Relaxed surfaces of YEuAu2Bi2O12CeSr (P1)

Miller indices refer to the conventional cell with roughly a = 3.8 Å, b = 5.6 Å, c = 14.1 Å, alpha = 90.0°, beta = 102.1°, gamma = 89.7°. A slab's termination, or an adsorbate's site, needn't be the most stable one. Unless it was free, the lattice is the bulk crystal's, which may come from another functional.

A (110) slab (8 Au, 8 Bi, 4 Ce, 4 Eu, 48 O, 4 Sr and 4 Y atoms, net moment 24 μB), relaxed in r2SCAN with the first 35 atoms held:
80
Lattice="6.8049 0 0 1.6573 13.8427 0 0 0 26.9812" pbc="T T F"
O 6.449 12.762 11.169
O 1.161 1.44 11.45
O 2.34 7.943 11.541
Bi 6.948 4.011 11.576
Bi 7.675 11.041 11.636
Au 2.938 2.241 11.944
Ce 3.395 5.892 11.899
Au 3.8 9.213 11.959
Y 4.232 12.555 11.956
Eu 5.824 0.711 12.218
Sr 6.813 7.714 12.225
O 4.747 3.006 12.389
O 5.312 10.463 12.394
O 1.229 5.631 12.704
O 1.947 12.613 12.75
O 3.485 0.609 12.941
O 4.479 7.636 12.95
O 7.748 10.205 14.031
O 7.086 3.347 14.067
O 3.527 5.186 14.11
O 4.313 12.2 14.29
O 5.829 0.878 14.571
Bi 4.812 3.449 14.696
O 7.009 7.381 14.662
Bi 5.538 10.479 14.757
Ce 1.259 5.33 15.02
Au 0.802 1.679 15.064
Au 1.663 8.651 15.079
Y 2.096 11.993 15.076
Eu 3.688 0.149 15.338
Sr 4.677 7.152 15.345
O 2.61 2.444 15.509
O 3.175 9.901 15.515
O 5.897 5.069 15.825
O 6.616 12.051 15.871
O 5.231 11.461 7.772
O 4.595 4.521 7.955
O 1.819 13.279 8.15
O 0.761 6.272 8.237
O 4.477 8.431 8.233
O 3.165 2.194 8.548
Bi 3.135 11.625 8.55
Bi 2.374 4.527 8.573
Au 5.865 9.783 8.748
Ce 5.573 6.466 8.822
Au 5.057 2.801 8.866
Y 6.489 12.987 8.951
Sr 2.111 8.219 9.066
Eu 1.18 1.229 9.18
O 6.95 3.398 9.252
O 7.434 10.945 9.285
O 3.292 6.181 9.652
O 4.12 13.134 9.698
O 5.585 1.13 9.827
O 6.553 8.297 9.857
O 3.089 10.77 10.842
O 2.415 3.919 10.872
O 5.655 5.738 11.02
O 1.353 0.025 16.012
O 2.335 7.089 16.106
O 4.95 2.806 17.118
O 5.561 9.541 17.07
O 1.465 4.626 17.166
O 2.164 11.588 17.295
O 3.621 0.457 17.681
Bi 2.671 2.903 17.809
O 4.829 6.836 17.781
Bi 3.391 9.951 17.854
Au 5.501 1.11 18.083
Ce 5.839 4.839 18.095
Y 6.761 11.397 18.057
Au 6.333 8.083 18.221
Eu 3.14 13.431 18.315
O 0.566 1.766 18.425
Sr 2.501 6.517 18.504
O 4.532 11.577 18.635
O 7.747 9.428 18.656
O 3.883 4.532 18.871
O 7.695 13.26 18.963
O 6.989 6.428 19.17

A (100) slab (6 Au, 6 Bi, 3 Ce, 3 Eu, 36 O, 3 Sr and 3 Y atoms, net moment 18.1 μB), relaxed in r2SCAN with the first 26 atoms held:
60
Lattice="5.6433 0 0 -0.0077 13.9416 0 0 0 27.5322" pbc="T T F"
Bi 2.915 11.067 11.526
O 1.421 5.573 11.743
O 4.341 5.74 11.863
O 1.471 12.63 11.923
O 4.265 12.757 11.966
Eu 2.734 0.591 12.347
Sr 2.859 7.662 12.27
O 1.709 2.741 13.232
O 4.538 3.359 13.369
O 1.437 10.212 13.417
O 4.383 10.247 13.425
Au 0.043 1.766 13.804
Ce 0.033 5.445 13.756
Au 0.07 8.791 13.802
Y 0.093 12.161 13.781
O 1.209 0.211 14.227
O 1.337 7.307 14.151
O 4.401 7.355 14.171
O 4.023 0.758 14.316
Bi 2.994 3.189 15.148
Bi 2.929 10.255 15.262
O 1.434 4.761 15.479
O 4.355 4.928 15.599
O 1.485 11.818 15.659
O 4.279 11.945 15.702
Sr 2.873 6.85 16.006
Bi 2.783 11.859 8.044
O 1.337 13.381 8.215
O 3.937 13.463 8.74
Eu 2.554 1.348 8.79
O 1.618 3.564 9.472
O 4.507 4.249 9.582
O 1.446 11.029 9.625
O 4.375 10.993 9.621
Au 0.075 9.473 9.85
Au 5.602 2.642 10.068
Y 0.038 12.933 10.068
Ce 0.033 6.184 10.18
O 1.335 7.97 10.178
O 4.429 8.006 10.155
O 1.074 1.04 10.517
O 3.893 1.73 10.631
Bi 2.967 3.949 11.338
Eu 2.83 13.714 16.199
O 1.897 1.865 17.044
O 4.602 2.45 17.182
O 4.367 9.614 17.246
O 1.358 9.606 17.254
Y 0.058 11.494 17.322
Au 0.196 0.849 17.547
Ce 0.059 4.716 17.54
Au 0.043 8.177 17.575
O 1.322 6.658 17.924
O 4.404 6.661 17.916
O 4.329 13.578 17.931
O 1.351 13.262 17.954
Bi 3.153 2.457 18.843
O 1.768 4.063 18.759
O 4.431 4.204 19.257
Sr 2.905 6.021 19.543
